Relaxed structures from a DFT study of these cases:
- HfCl4 adsorbed on a full inhibitor layer of benzotriazole (bound by benzotriazole → C6H5N3*; 1.9 per nm²) on bare Ru(0001)
- the reaction HfCl4 → HfCl3* + Cl* at a full inhibitor layer of benzotriazole (bound by benzotriazole → C6H5N3*; 1.9 per nm²) on bare Ru(0001)
- HfCl4 adsorbed on a full inhibitor layer of benzotriazole (bound by benzotriazole → C6H5N3*; 1.9 per nm²), less one molecule per cell, on bare Ru(0001)
- the reaction HfCl4 → HfCl3* + Cl* at a full inhibitor layer of benzotriazole (bound by benzotriazole → C6H5N3*; 1.9 per nm²), less one molecule per cell, on bare Ru(0001)

They can include metastable forms and reference structures, such as a clean host or a free molecule. Learned potentials proposed many of the starting structures, and made any amorphous part.

A slab (C18Cl4H15HfN9Ru100), relaxed in r2SCAN+rVV10 with the first 50 atoms held:
147
Lattice="13.485 0 0 -6.7425 11.6784 0 0 0 25" pbc="T T F"
Ru 0 1.557 6
Ru 2.697 1.557 6
Ru 5.394 1.557 6
Ru 8.091 1.557 6
Ru 10.788 1.557 6
Ru -1.349 3.893 6
Ru 1.348 3.893 6
Ru 4.045 3.893 6
Ru 6.742 3.893 6
Ru 9.439 3.893 6
Ru -2.697 6.229 6
Ru 0 6.229 6
Ru 2.697 6.229 6
Ru 5.394 6.229 6
Ru 8.091 6.229 6
Ru -4.046 8.564 6
Ru -1.349 8.564 6
Ru 1.348 8.564 6
Ru 4.045 8.564 6
Ru 6.742 8.564 6
Ru -5.394 10.9 6
Ru -2.697 10.9 6
Ru 0 10.9 6
Ru 2.697 10.9 6
Ru 5.394 10.9 6
Ru 1.348 0.779 8.126
Ru 4.045 0.779 8.126
Ru 6.742 0.779 8.126
Ru 9.439 0.779 8.126
Ru 12.136 0.779 8.126
Ru 0 3.114 8.126
Ru 2.697 3.114 8.126
Ru 5.394 3.114 8.126
Ru 8.091 3.114 8.126
Ru 10.788 3.114 8.126
Ru -1.349 5.45 8.126
Ru 1.348 5.45 8.126
Ru 4.045 5.45 8.126
Ru 6.742 5.45 8.126
Ru 9.439 5.45 8.126
Ru -2.697 7.786 8.126
Ru 0 7.786 8.126
Ru 2.697 7.786 8.126
Ru 5.394 7.786 8.126
Ru 8.091 7.786 8.126
Ru -4.046 10.121 8.126
Ru -1.349 10.121 8.126
Ru 1.348 10.121 8.126
Ru 4.045 10.121 8.126
Ru 6.742 10.121 8.126
Ru 5.405 1.561 10.216
Ru -1.317 3.897 10.218
Ru 4.056 3.887 10.239
Ru 9.452 3.865 10.24
Ru -2.663 6.227 10.235
Ru 2.705 6.218 10.216
Ru 8.076 6.248 10.211
Ru 1.344 8.542 10.208
Ru -1.358 8.558 10.242
Ru 4.071 8.573 10.232
Ru -5.379 10.901 10.221
Ru -0.03 10.938 10.245
Ru 2.736 10.928 10.203
Ru 10.795 1.544 10.259
Ru 0.018 1.571 10.272
Ru 2.706 1.558 10.28
Ru 8.065 1.56 10.301
Ru 1.343 3.89 10.259
Ru 6.745 3.886 10.258
Ru 0.001 6.226 10.277
Ru 5.401 6.25 10.25
Ru -4.032 8.576 10.253
Ru 6.716 8.561 10.281
Ru -2.681 10.907 10.285
Ru 5.402 10.873 10.287
Ru 9.424 5.469 12.235
Ru 2.686 7.757 12.243
Ru 1.371 10.13 12.168
Ru 1.352 0.787 12.287
Ru 4.014 0.759 12.344
Ru 9.457 0.752 12.306
Ru 12.182 0.764 12.335
Ru 2.63 3.126 12.334
Ru 10.793 3.062 12.298
Ru 4.068 5.43 12.281
Ru 1.385 5.476 12.281
Ru 6.795 5.484 12.312
Ru -2.68 7.742 12.322
Ru 0.044 7.815 12.348
Ru 8.086 7.786 12.283
Ru -4.035 10.12 12.296
Ru 6.813 10.108 12.332
Ru 0.057 3.094 12.357
Ru 8.147 3.131 12.409
Ru 5.365 3.244 12.406
Ru -1.332 5.559 12.449
Ru 5.335 7.838 12.442
Ru -1.334 10.093 12.376
Ru 6.798 0.721 12.519
Ru 4.067 10.187 12.514
N 5.323 1.671 13.571
N -1.28 3.941 13.584
N 4.504 4.33 13.987
N 4.163 8.735 14.005
N 2.957 11.23 13.995
N -2.393 6.469 14.062
C 1.775 10.471 14.232
N 11.191 3.442 14.347
C 9.95 5.643 14.273
C 8.629 6.222 14.261
N 2.913 8.178 14.277
C 1.805 9.027 14.327
C 10.03 4.198 14.364
Cl -5.264 10.437 14.419
C 0.528 11.248 14.417
N 4.406 1.314 14.48
C 3.38 3.64 14.515
C 7.422 5.444 14.45
H 8.573 7.299 14.476
C 0.531 8.3 14.458
C -0.705 10.479 14.534
C 8.825 3.407 14.578
C 7.569 4.023 14.62
C -0.678 9.07 14.564
H 5.073 4.761 14.711
Cl 12.408 0.666 14.824
H 2.334 5.492 14.792
H 3.424 11.597 14.826
C 3.43 2.243 14.86
H -1.844 6.656 14.899
H -1.577 8.581 14.91
H -1.57 10.982 14.949
H 8.973 2.406 14.964
H 6.732 3.446 14.991
C 2.293 4.421 15.002
H 6.609 5.959 14.953
H 0.59 7.356 14.992
Hf 5.611 9.801 15
H 7.366 0.434 15.078
C 2.429 1.744 15.718
C 1.313 3.88 15.808
H 2.502 0.705 16.01
C 1.404 2.538 16.186
H 0.496 4.497 16.162
Cl 6.734 8.154 16.305
H 0.661 2.111 16.846
Cl 4.088 10.194 16.806

A slab (C18Cl4H15HfN9Ru100), relaxed in r2SCAN+rVV10 with the first 50 atoms held:
147
Lattice="13.485 0 0 -6.7425 11.6784 0 0 0 25" pbc="T T F"
Ru 0 1.557 6
Ru 2.697 1.557 6
Ru 5.394 1.557 6
Ru 8.091 1.557 6
Ru 10.788 1.557 6
Ru -1.349 3.893 6
Ru 1.348 3.893 6
Ru 4.045 3.893 6
Ru 6.742 3.893 6
Ru 9.439 3.893 6
Ru -2.697 6.229 6
Ru 0 6.229 6
Ru 2.697 6.229 6
Ru 5.394 6.229 6
Ru 8.091 6.229 6
Ru -4.046 8.564 6
Ru -1.349 8.564 6
Ru 1.348 8.564 6
Ru 4.045 8.564 6
Ru 6.742 8.564 6
Ru -5.394 10.9 6
Ru -2.697 10.9 6
Ru 0 10.9 6
Ru 2.697 10.9 6
Ru 5.394 10.9 6
Ru 1.348 0.779 8.126
Ru 4.045 0.779 8.126
Ru 6.742 0.779 8.126
Ru 9.439 0.779 8.126
Ru 12.136 0.779 8.126
Ru 0 3.114 8.126
Ru 2.697 3.114 8.126
Ru 5.394 3.114 8.126
Ru 8.091 3.114 8.126
Ru 10.788 3.114 8.126
Ru -1.349 5.45 8.126
Ru 1.348 5.45 8.126
Ru 4.045 5.45 8.126
Ru 6.742 5.45 8.126
Ru 9.439 5.45 8.126
Ru -2.697 7.786 8.126
Ru 0 7.786 8.126
Ru 2.697 7.786 8.126
Ru 5.394 7.786 8.126
Ru 8.091 7.786 8.126
Ru -4.046 10.121 8.126
Ru -1.349 10.121 8.126
Ru 1.348 10.121 8.126
Ru 4.045 10.121 8.126
Ru 6.742 10.121 8.126
Ru 5.407 1.561 10.218
Ru -1.316 3.897 10.22
Ru 4.054 3.886 10.24
Ru 9.453 3.866 10.238
Ru -2.664 6.228 10.234
Ru 2.705 6.219 10.216
Ru 8.076 6.249 10.21
Ru 1.344 8.543 10.207
Ru -1.357 8.559 10.241
Ru 4.072 8.573 10.232
Ru -5.377 10.901 10.215
Ru -0.028 10.938 10.243
Ru 2.736 10.929 10.202
Ru 10.795 1.544 10.258
Ru 0.019 1.573 10.277
Ru 2.706 1.561 10.283
Ru 8.066 1.562 10.3
Ru 1.342 3.889 10.259
Ru 6.744 3.887 10.259
Ru 0.002 6.227 10.276
Ru 5.401 6.251 10.252
Ru -4.032 8.575 10.253
Ru 6.718 8.56 10.281
Ru -2.679 10.908 10.282
Ru 5.403 10.875 10.285
Ru 9.424 5.472 12.234
Ru 2.688 7.757 12.243
Ru 1.372 10.13 12.167
Ru 1.358 0.771 12.296
Ru 4.024 0.762 12.343
Ru 9.456 0.753 12.307
Ru 12.176 0.77 12.34
Ru 2.628 3.128 12.337
Ru 10.79 3.063 12.296
Ru 4.066 5.43 12.28
Ru 1.386 5.476 12.28
Ru 6.794 5.49 12.315
Ru -2.679 7.747 12.32
Ru 0.045 7.815 12.349
Ru 8.086 7.793 12.289
Ru -4.024 10.114 12.295
Ru 6.811 10.106 12.333
Ru 0.056 3.097 12.363
Ru 8.145 3.137 12.402
Ru 5.366 3.244 12.407
Ru -1.333 5.56 12.447
Ru 5.337 7.841 12.441
Ru -1.332 10.093 12.374
Ru 6.801 0.722 12.518
Ru 4.065 10.188 12.509
N 5.336 1.673 13.575
N -1.291 3.944 13.584
N 4.498 4.331 13.985
N 4.171 8.736 14.005
N 2.954 11.226 13.997
N -2.389 6.476 14.059
C 1.775 10.465 14.231
N 11.175 3.452 14.345
C 9.948 5.659 14.271
C 8.631 6.247 14.251
N 2.921 8.178 14.276
C 1.81 9.022 14.328
Cl -5.257 10.764 14.3
C 10.019 4.214 14.363
C 0.526 11.24 14.415
N 4.447 1.319 14.507
C 3.385 3.625 14.516
C 7.419 5.48 14.458
H 8.586 7.327 14.458
C 0.538 8.293 14.459
C -0.705 10.468 14.532
C 8.808 3.432 14.579
C 7.557 4.059 14.632
C -0.673 9.059 14.561
H 5.068 4.76 14.709
H 2.284 5.452 14.74
H 3.41 11.609 14.827
Cl 12.341 0.717 14.857
C 3.476 2.24 14.907
H -1.84 6.661 14.896
H -1.571 8.569 14.907
H -1.57 10.968 14.948
H 8.949 2.43 14.965
H 6.719 3.485 15.002
C 2.273 4.386 14.976
H 6.61 6.004 14.959
H 0.598 7.347 14.991
Hf 5.594 9.87 14.972
H 7.362 0.427 15.076
C 2.514 1.749 15.808
C 1.312 3.841 15.806
H 0.471 4.44 16.132
H 2.63 0.73 16.15
C 1.461 2.525 16.248
Cl 6.951 8.375 16.233
Cl 4.08 10.128 16.806
H 0.74 2.101 16.935

A slab (C18H15N9Ru100), relaxed in r2SCAN+rVV10 with the first 50 atoms held:
142
Lattice="13.485 0 0 -6.7425 11.6784 0 0 0 25" pbc="T T F"
Ru 0 1.557 6
Ru 2.697 1.557 6
Ru 5.394 1.557 6
Ru 8.091 1.557 6
Ru 10.788 1.557 6
Ru -1.349 3.893 6
Ru 1.348 3.893 6
Ru 4.045 3.893 6
Ru 6.742 3.893 6
Ru 9.439 3.893 6
Ru -2.697 6.229 6
Ru 0 6.229 6
Ru 2.697 6.229 6
Ru 5.394 6.229 6
Ru 8.091 6.229 6
Ru -4.046 8.564 6
Ru -1.349 8.564 6
Ru 1.348 8.564 6
Ru 4.045 8.564 6
Ru 6.742 8.564 6
Ru -5.394 10.9 6
Ru -2.697 10.9 6
Ru 0 10.9 6
Ru 2.697 10.9 6
Ru 5.394 10.9 6
Ru 1.348 0.779 8.126
Ru 4.045 0.779 8.126
Ru 6.742 0.779 8.126
Ru 9.439 0.779 8.126
Ru 12.136 0.779 8.126
Ru 0 3.114 8.126
Ru 2.697 3.114 8.126
Ru 5.394 3.114 8.126
Ru 8.091 3.114 8.126
Ru 10.788 3.114 8.126
Ru -1.349 5.45 8.126
Ru 1.348 5.45 8.126
Ru 4.045 5.45 8.126
Ru 6.742 5.45 8.126
Ru 9.439 5.45 8.126
Ru -2.697 7.786 8.126
Ru 0 7.786 8.126
Ru 2.697 7.786 8.126
Ru 5.394 7.786 8.126
Ru 8.091 7.786 8.126
Ru -4.046 10.121 8.126
Ru -1.349 10.121 8.126
Ru 1.348 10.121 8.126
Ru 4.045 10.121 8.126
Ru 6.742 10.121 8.126
Ru 5.407 1.561 10.21
Ru 10.789 1.552 10.237
Ru -1.318 3.898 10.218
Ru 4.056 3.886 10.236
Ru 9.446 3.869 10.24
Ru -2.666 6.23 10.241
Ru 2.7 6.227 10.234
Ru 8.079 6.251 10.206
Ru 1.349 8.538 10.224
Ru -1.357 8.559 10.248
Ru 4.081 8.577 10.211
Ru 2.739 10.915 10.224
Ru 2.702 1.55 10.261
Ru 0.016 1.571 10.259
Ru 8.062 1.563 10.307
Ru 1.34 3.887 10.255
Ru 6.742 3.886 10.261
Ru 0.001 6.225 10.277
Ru 5.402 6.257 10.263
Ru -4.04 8.58 10.267
Ru 6.74 8.56 10.262
Ru -5.383 10.902 10.253
Ru -2.691 10.901 10.271
Ru -0.028 10.939 10.254
Ru 5.402 10.884 10.261
Ru 9.421 5.479 12.245
Ru 1.357 10.135 12.197
Ru 3.991 0.738 12.332
Ru 1.317 0.762 12.309
Ru 9.469 0.759 12.313
Ru 12.182 0.752 12.278
Ru 2.631 3.111 12.314
Ru 10.785 3.056 12.297
Ru 4.057 5.406 12.285
Ru 1.381 5.462 12.291
Ru 6.792 5.497 12.321
Ru 2.678 7.741 12.288
Ru -2.681 7.756 12.334
Ru 8.074 7.835 12.31
Ru -4.063 10.116 12.302
Ru 6.805 10.135 12.303
Ru 0.042 3.08 12.36
Ru 8.14 3.14 12.412
Ru 5.359 3.24 12.413
Ru 0.041 7.815 12.354
Ru 5.399 7.809 12.392
Ru -1.346 10.094 12.395
Ru 6.79 0.725 12.526
Ru -1.338 5.557 12.457
Ru 4.051 10.236 12.475
N 5.292 1.664 13.562
N -1.307 3.924 13.576
N 3.973 8.621 13.614
N 4.469 4.307 14.011
N 3.016 11.237 14.036
N -2.388 6.475 14.069
C 9.947 5.656 14.285
C 8.63 6.255 14.278
N 2.882 8.214 14.343
C 1.764 9.084 14.329
C 1.795 10.52 14.259
N 4.315 1.294 14.417
N 11.164 3.43 14.357
C 10.01 4.208 14.37
C 0.555 11.318 14.429
C 3.318 3.63 14.496
C 7.412 5.495 14.474
H 8.599 7.338 14.473
C 0.484 8.367 14.463
C 8.792 3.438 14.581
C 7.542 4.071 14.632
C -0.71 9.162 14.587
C -0.692 10.566 14.558
C 3.289 2.208 14.695
H 5.017 4.743 14.747
H 2.33 5.49 14.915
H -1.838 6.67 14.903
H -1.619 8.688 14.931
H -1.551 11.097 14.948
H 3.534 11.523 14.863
H 8.922 2.431 14.958
H 6.699 3.497 14.992
C 2.239 4.409 15.013
H 6.59 6.013 14.962
H 0.537 7.422 14.999
H 7.402 0.508 15.085
C 2.151 1.648 15.335
H 2.136 0.57 15.457
C 1.179 3.828 15.677
C 1.134 2.436 15.825
H 0.37 4.444 16.05
H 0.283 1.97 16.307

A slab (C18Cl4H15HfN9Ru100), relaxed in r2SCAN+rVV10 with the first 50 atoms held:
147
Lattice="13.485 0 0 -6.7425 11.6784 0 0 0 25" pbc="T T F"
Ru 0 1.557 6
Ru 2.697 1.557 6
Ru 5.394 1.557 6
Ru 8.091 1.557 6
Ru 10.788 1.557 6
Ru -1.349 3.893 6
Ru 1.348 3.893 6
Ru 4.045 3.893 6
Ru 6.742 3.893 6
Ru 9.439 3.893 6
Ru -2.697 6.229 6
Ru 0 6.229 6
Ru 2.697 6.229 6
Ru 5.394 6.229 6
Ru 8.091 6.229 6
Ru -4.046 8.564 6
Ru -1.349 8.564 6
Ru 1.348 8.564 6
Ru 4.045 8.564 6
Ru 6.742 8.564 6
Ru -5.394 10.9 6
Ru -2.697 10.9 6
Ru 0 10.9 6
Ru 2.697 10.9 6
Ru 5.394 10.9 6
Ru 1.348 0.779 8.126
Ru 4.045 0.779 8.126
Ru 6.742 0.779 8.126
Ru 9.439 0.779 8.126
Ru 12.136 0.779 8.126
Ru 0 3.114 8.126
Ru 2.697 3.114 8.126
Ru 5.394 3.114 8.126
Ru 8.091 3.114 8.126
Ru 10.788 3.114 8.126
Ru -1.349 5.45 8.126
Ru 1.348 5.45 8.126
Ru 4.045 5.45 8.126
Ru 6.742 5.45 8.126
Ru 9.439 5.45 8.126
Ru -2.697 7.786 8.126
Ru 0 7.786 8.126
Ru 2.697 7.786 8.126
Ru 5.394 7.786 8.126
Ru 8.091 7.786 8.126
Ru -4.046 10.121 8.126
Ru -1.349 10.121 8.126
Ru 1.348 10.121 8.126
Ru 4.045 10.121 8.126
Ru 6.742 10.121 8.126
Ru 0.022 1.571 10.23
Ru 5.409 1.553 10.217
Ru 10.785 1.551 10.244
Ru -1.314 3.904 10.229
Ru 4.058 3.89 10.247
Ru 9.449 3.87 10.232
Ru -2.665 6.234 10.236
Ru 2.704 6.218 10.219
Ru 5.395 6.242 10.248
Ru 8.072 6.249 10.216
Ru 1.347 8.545 10.221
Ru -1.359 8.559 10.244
Ru 4.065 8.577 10.223
Ru -5.368 10.897 10.221
Ru 2.731 10.922 10.207
Ru 2.715 1.561 10.274
Ru 8.069 1.558 10.299
Ru 1.335 3.893 10.273
Ru 6.746 3.885 10.256
Ru 0.006 6.232 10.274
Ru -4.035 8.58 10.269
Ru 6.725 8.557 10.265
Ru -2.691 10.904 10.301
Ru -0.026 10.933 10.251
Ru 5.392 10.873 10.25
Ru 9.419 5.469 12.231
Ru 1.379 10.134 12.189
Ru 9.477 0.745 12.312
Ru 1.344 0.767 12.278
Ru 12.17 0.76 12.272
Ru 2.665 3.147 12.33
Ru 10.788 3.067 12.285
Ru 4.06 5.418 12.298
Ru 1.389 5.482 12.283
Ru 6.793 5.474 12.307
Ru -2.688 7.741 12.327
Ru 2.699 7.756 12.26
Ru 8.08 7.797 12.303
Ru 6.765 10.118 12.268
Ru 4.003 0.747 12.356
Ru 0.074 3.075 12.444
Ru 8.153 3.121 12.418
Ru 5.375 3.235 12.402
Ru -1.339 5.586 12.439
Ru 0.051 7.819 12.362
Ru 5.341 7.836 12.421
Ru -4.072 10.112 12.352
Ru -1.327 10.092 12.374
Ru 6.807 0.721 12.493
Ru 4.11 10.199 12.546
N -1.31 3.987 13.534
N 5.34 1.648 13.552
N 4.529 4.306 13.992
N 4.225 8.772 14.042
N 3.006 11.237 14.018
N -2.412 6.458 14.071
Cl 0.045 1.39 14.215
N 11.226 3.434 14.339
C 9.947 5.604 14.276
C 8.618 6.158 14.28
N 2.984 8.195 14.306
C 1.864 9.023 14.342
C 1.826 10.468 14.251
C 10.049 4.161 14.372
C 7.428 5.352 14.441
C 0.561 11.219 14.405
N 4.488 1.29 14.51
H 8.549 7.226 14.514
C 0.595 8.283 14.469
C -0.669 10.444 14.524
C 8.862 3.345 14.582
C 3.459 3.606 14.617
C 7.593 3.933 14.608
C -0.624 9.032 14.564
H 5.118 4.768 14.679
Hf 6.053 9.371 14.818
Cl -4.828 9.881 14.795
H 3.557 11.494 14.84
H 6.603 5.846 14.942
H -1.86 6.635 14.908
H -1.518 8.538 14.916
H -1.534 10.941 14.947
H 7.377 0.437 15.024
C 3.562 2.219 14.984
H 9.031 2.343 14.955
H 6.763 3.348 14.981
H 2.424 5.447 14.959
H 0.661 7.331 14.988
C 2.433 4.387 15.21
C 2.67 1.722 15.95
C 1.563 3.858 16.138
H 2.758 0.676 16.216
Cl 5.294 11.058 16.318
C 1.706 2.522 16.526
Cl 6.323 7.678 16.456
H 0.791 4.478 16.577
H 1.038 2.096 17.265

A slab (C18Cl4H15HfN9Ru100), relaxed in r2SCAN+rVV10 with the first 50 atoms held:
147
Lattice="13.485 0 0 -6.7425 11.6784 0 0 0 25" pbc="T T F"
Ru 0 1.557 6
Ru 2.697 1.557 6
Ru 5.394 1.557 6
Ru 8.091 1.557 6
Ru 10.788 1.557 6
Ru -1.349 3.893 6
Ru 1.348 3.893 6
Ru 4.045 3.893 6
Ru 6.742 3.893 6
Ru 9.439 3.893 6
Ru -2.697 6.229 6
Ru 0 6.229 6
Ru 2.697 6.229 6
Ru 5.394 6.229 6
Ru 8.091 6.229 6
Ru -4.046 8.564 6
Ru -1.349 8.564 6
Ru 1.348 8.564 6
Ru 4.045 8.564 6
Ru 6.742 8.564 6
Ru -5.394 10.9 6
Ru -2.697 10.9 6
Ru 0 10.9 6
Ru 2.697 10.9 6
Ru 5.394 10.9 6
Ru 1.348 0.779 8.126
Ru 4.045 0.779 8.126
Ru 6.742 0.779 8.126
Ru 9.439 0.779 8.126
Ru 12.136 0.779 8.126
Ru 0 3.114 8.126
Ru 2.697 3.114 8.126
Ru 5.394 3.114 8.126
Ru 8.091 3.114 8.126
Ru 10.788 3.114 8.126
Ru -1.349 5.45 8.126
Ru 1.348 5.45 8.126
Ru 4.045 5.45 8.126
Ru 6.742 5.45 8.126
Ru 9.439 5.45 8.126
Ru -2.697 7.786 8.126
Ru 0 7.786 8.126
Ru 2.697 7.786 8.126
Ru 5.394 7.786 8.126
Ru 8.091 7.786 8.126
Ru -4.046 10.121 8.126
Ru -1.349 10.121 8.126
Ru 1.348 10.121 8.126
Ru 4.045 10.121 8.126
Ru 6.742 10.121 8.126
Ru 10.783 1.547 10.245
Ru 0.024 1.571 10.229
Ru 5.416 1.552 10.225
Ru -1.313 3.903 10.228
Ru 4.058 3.89 10.245
Ru 9.45 3.871 10.229
Ru -2.661 6.236 10.235
Ru 2.702 6.223 10.223
Ru 5.394 6.237 10.248
Ru 8.073 6.247 10.214
Ru -1.355 8.555 10.246
Ru 1.346 8.555 10.234
Ru 4.065 8.577 10.228
Ru -5.369 10.897 10.219
Ru -0.017 10.925 10.235
Ru 2.723 10.907 10.221
Ru 5.388 10.874 10.244
Ru 2.716 1.561 10.27
Ru 8.09 1.558 10.283
Ru 1.335 3.895 10.273
Ru 6.747 3.885 10.256
Ru 0.006 6.231 10.278
Ru -4.033 8.577 10.272
Ru 6.732 8.555 10.257
Ru -2.694 10.898 10.292
Ru 9.421 5.469 12.223
Ru 1.353 10.158 12.238
Ru 3.995 0.74 12.35
Ru 9.487 0.729 12.322
Ru 1.344 0.766 12.279
Ru 12.168 0.757 12.27
Ru 2.665 3.144 12.327
Ru 10.786 3.06 12.282
Ru 4.052 5.413 12.3
Ru 1.388 5.479 12.284
Ru 6.792 5.469 12.308
Ru -2.687 7.74 12.334
Ru 2.71 7.755 12.27
Ru 8.083 7.796 12.303
Ru 6.768 10.115 12.257
Ru 6.771 0.778 12.391
Ru 0.073 3.074 12.444
Ru 8.157 3.112 12.414
Ru 5.37 3.238 12.401
Ru -1.344 5.578 12.441
Ru 0.05 7.808 12.397
Ru 5.362 7.831 12.406
Ru -4.073 10.11 12.353
Ru -1.314 10.097 12.35
Ru 4.131 10.178 12.55
N 5.343 1.644 13.535
N -1.318 3.978 13.535
N 4.522 4.287 13.997
N 4.334 8.742 14.049
N 3.036 11.185 14.045
N -2.425 6.435 14.076
Cl 0.054 1.396 14.213
N 11.218 3.421 14.339
C 9.934 5.584 14.272
C 8.608 6.143 14.276
N 3.125 8.116 14.329
C 1.906 10.345 14.285
C 0.606 10.968 14.339
C 10.038 4.144 14.372
C 7.417 5.341 14.438
C 1.987 8.891 14.363
N 4.514 1.253 14.503
H 8.546 7.21 14.515
C 0.737 8.131 14.523
C -0.62 10.223 14.499
H 7.355 0.347 14.614
C 8.852 3.331 14.586
C 3.472 3.566 14.636
C 7.583 3.919 14.606
C -0.507 8.807 14.601
H 5.115 4.752 14.678
Hf 6.155 9.391 14.811
Cl -4.72 9.866 14.812
H 6.598 5.835 14.948
H -1.862 6.568 14.913
H -1.474 10.725 14.942
H 3.601 11.424 14.862
C 3.589 2.178 14.995
H 9.02 2.329 14.962
H 6.752 3.335 14.978
H 2.435 5.395 14.999
H 0.838 7.15 14.975
H -1.375 8.293 14.981
C 2.449 4.335 15.245
C 2.709 1.669 15.965
H 2.806 0.622 16.223
C 1.59 3.796 16.179
Cl 5.364 11.058 16.318
Cl 6.435 7.702 16.455
C 1.744 2.458 16.554
H 0.82 4.409 16.63
H 1.085 2.023 17.295

A slab (C12Cl4H10HfN6Ru100), relaxed in r2SCAN+rVV10 with the first 50 atoms held:
133
Lattice="13.485 0 0 -6.7425 11.6784 0 0 0 25" pbc="T T F"
Ru 0 1.557 6
Ru 2.697 1.557 6
Ru 5.394 1.557 6
Ru 8.091 1.557 6
Ru 10.788 1.557 6
Ru -1.349 3.893 6
Ru 1.348 3.893 6
Ru 4.045 3.893 6
Ru 6.742 3.893 6
Ru 9.439 3.893 6
Ru -2.697 6.229 6
Ru 0 6.229 6
Ru 2.697 6.229 6
Ru 5.394 6.229 6
Ru 8.091 6.229 6
Ru -4.046 8.564 6
Ru -1.349 8.564 6
Ru 1.348 8.564 6
Ru 4.045 8.564 6
Ru 6.742 8.564 6
Ru -5.394 10.9 6
Ru -2.697 10.9 6
Ru 0 10.9 6
Ru 2.697 10.9 6
Ru 5.394 10.9 6
Ru 1.348 0.779 8.126
Ru 4.045 0.779 8.126
Ru 6.742 0.779 8.126
Ru 9.439 0.779 8.126
Ru 12.136 0.779 8.126
Ru 0 3.114 8.126
Ru 2.697 3.114 8.126
Ru 5.394 3.114 8.126
Ru 8.091 3.114 8.126
Ru 10.788 3.114 8.126
Ru -1.349 5.45 8.126
Ru 1.348 5.45 8.126
Ru 4.045 5.45 8.126
Ru 6.742 5.45 8.126
Ru 9.439 5.45 8.126
Ru -2.697 7.786 8.126
Ru 0 7.786 8.126
Ru 2.697 7.786 8.126
Ru 5.394 7.786 8.126
Ru 8.091 7.786 8.126
Ru -4.046 10.121 8.126
Ru -1.349 10.121 8.126
Ru 1.348 10.121 8.126
Ru 4.045 10.121 8.126
Ru 6.742 10.121 8.126
Ru 0.026 1.562 10.236
Ru 5.395 1.551 10.231
Ru 10.8 1.554 10.231
Ru -1.348 3.915 10.19
Ru 4.048 3.895 10.247
Ru 9.424 3.882 10.226
Ru -2.666 6.241 10.233
Ru 8.065 6.244 10.212
Ru 1.349 8.525 10.215
Ru 4.079 8.571 10.217
Ru -0.033 10.923 10.226
Ru 2.739 10.911 10.222
Ru 2.699 1.56 10.277
Ru 8.075 1.563 10.278
Ru 1.352 3.882 10.276
Ru 6.736 3.886 10.252
Ru 0.002 6.216 10.295
Ru 2.707 6.205 10.257
Ru 5.402 6.249 10.288
Ru -4.04 8.575 10.265
Ru -1.354 8.568 10.266
Ru 6.734 8.559 10.283
Ru -5.377 10.899 10.258
Ru -2.698 10.906 10.265
Ru 5.399 10.894 10.265
Ru 10.792 3.101 12.242
Ru 9.431 5.473 12.236
Ru 1.363 10.126 12.189
Ru 1.346 0.76 12.321
Ru 4.054 0.758 12.293
Ru 9.481 0.781 12.276
Ru 12.2 0.804 12.294
Ru 5.416 3.099 12.275
Ru -0.067 3.158 12.293
Ru 4.082 5.41 12.292
Ru -2.68 7.748 12.343
Ru 0.022 7.841 12.338
Ru 2.675 7.754 12.287
Ru 8.07 7.816 12.317
Ru -4.042 10.092 12.299
Ru 6.805 10.101 12.289
Ru 6.792 0.739 12.39
Ru 2.76 3.08 12.359
Ru 8.096 3.116 12.419
Ru 1.409 5.457 12.368
Ru 6.755 5.455 12.367
Ru 5.385 7.8 12.417
Ru -1.351 10.141 12.404
Ru -1.3 5.495 12.509
Ru 4.031 10.251 12.45
N 3.898 8.676 13.62
N -1.027 4.054 14.004
N 3.044 11.327 14.016
N -2.378 6.475 14.054
C 1.787 10.689 14.245
N 11.241 3.415 14.283
C 10.092 4.166 14.343
C 9.981 5.621 14.277
C 8.652 6.191 14.297
N 2.779 8.341 14.322
C 1.687 9.259 14.309
C 0.367 8.61 14.42
C 0.587 11.557 14.39
Cl 0.123 0.682 14.535
C 8.866 3.37 14.509
C 7.444 5.414 14.486
H 8.602 7.271 14.498
C -0.796 9.476 14.545
C -0.694 10.888 14.543
C 7.593 3.983 14.585
Cl 3.245 2.511 14.745
Hf 0.797 3.238 14.777
H 3.565 11.633 14.835
H 9.017 2.38 14.92
Cl 1.704 5.505 14.855
H -1.808 6.661 14.878
H -1.703 9.041 14.947
H 7.477 0.783 14.981
H 6.762 3.412 14.984
H 6.613 5.886 14.999
H 0.365 7.683 14.989
H -1.515 11.461 14.959
Cl 0.105 3.091 17.036
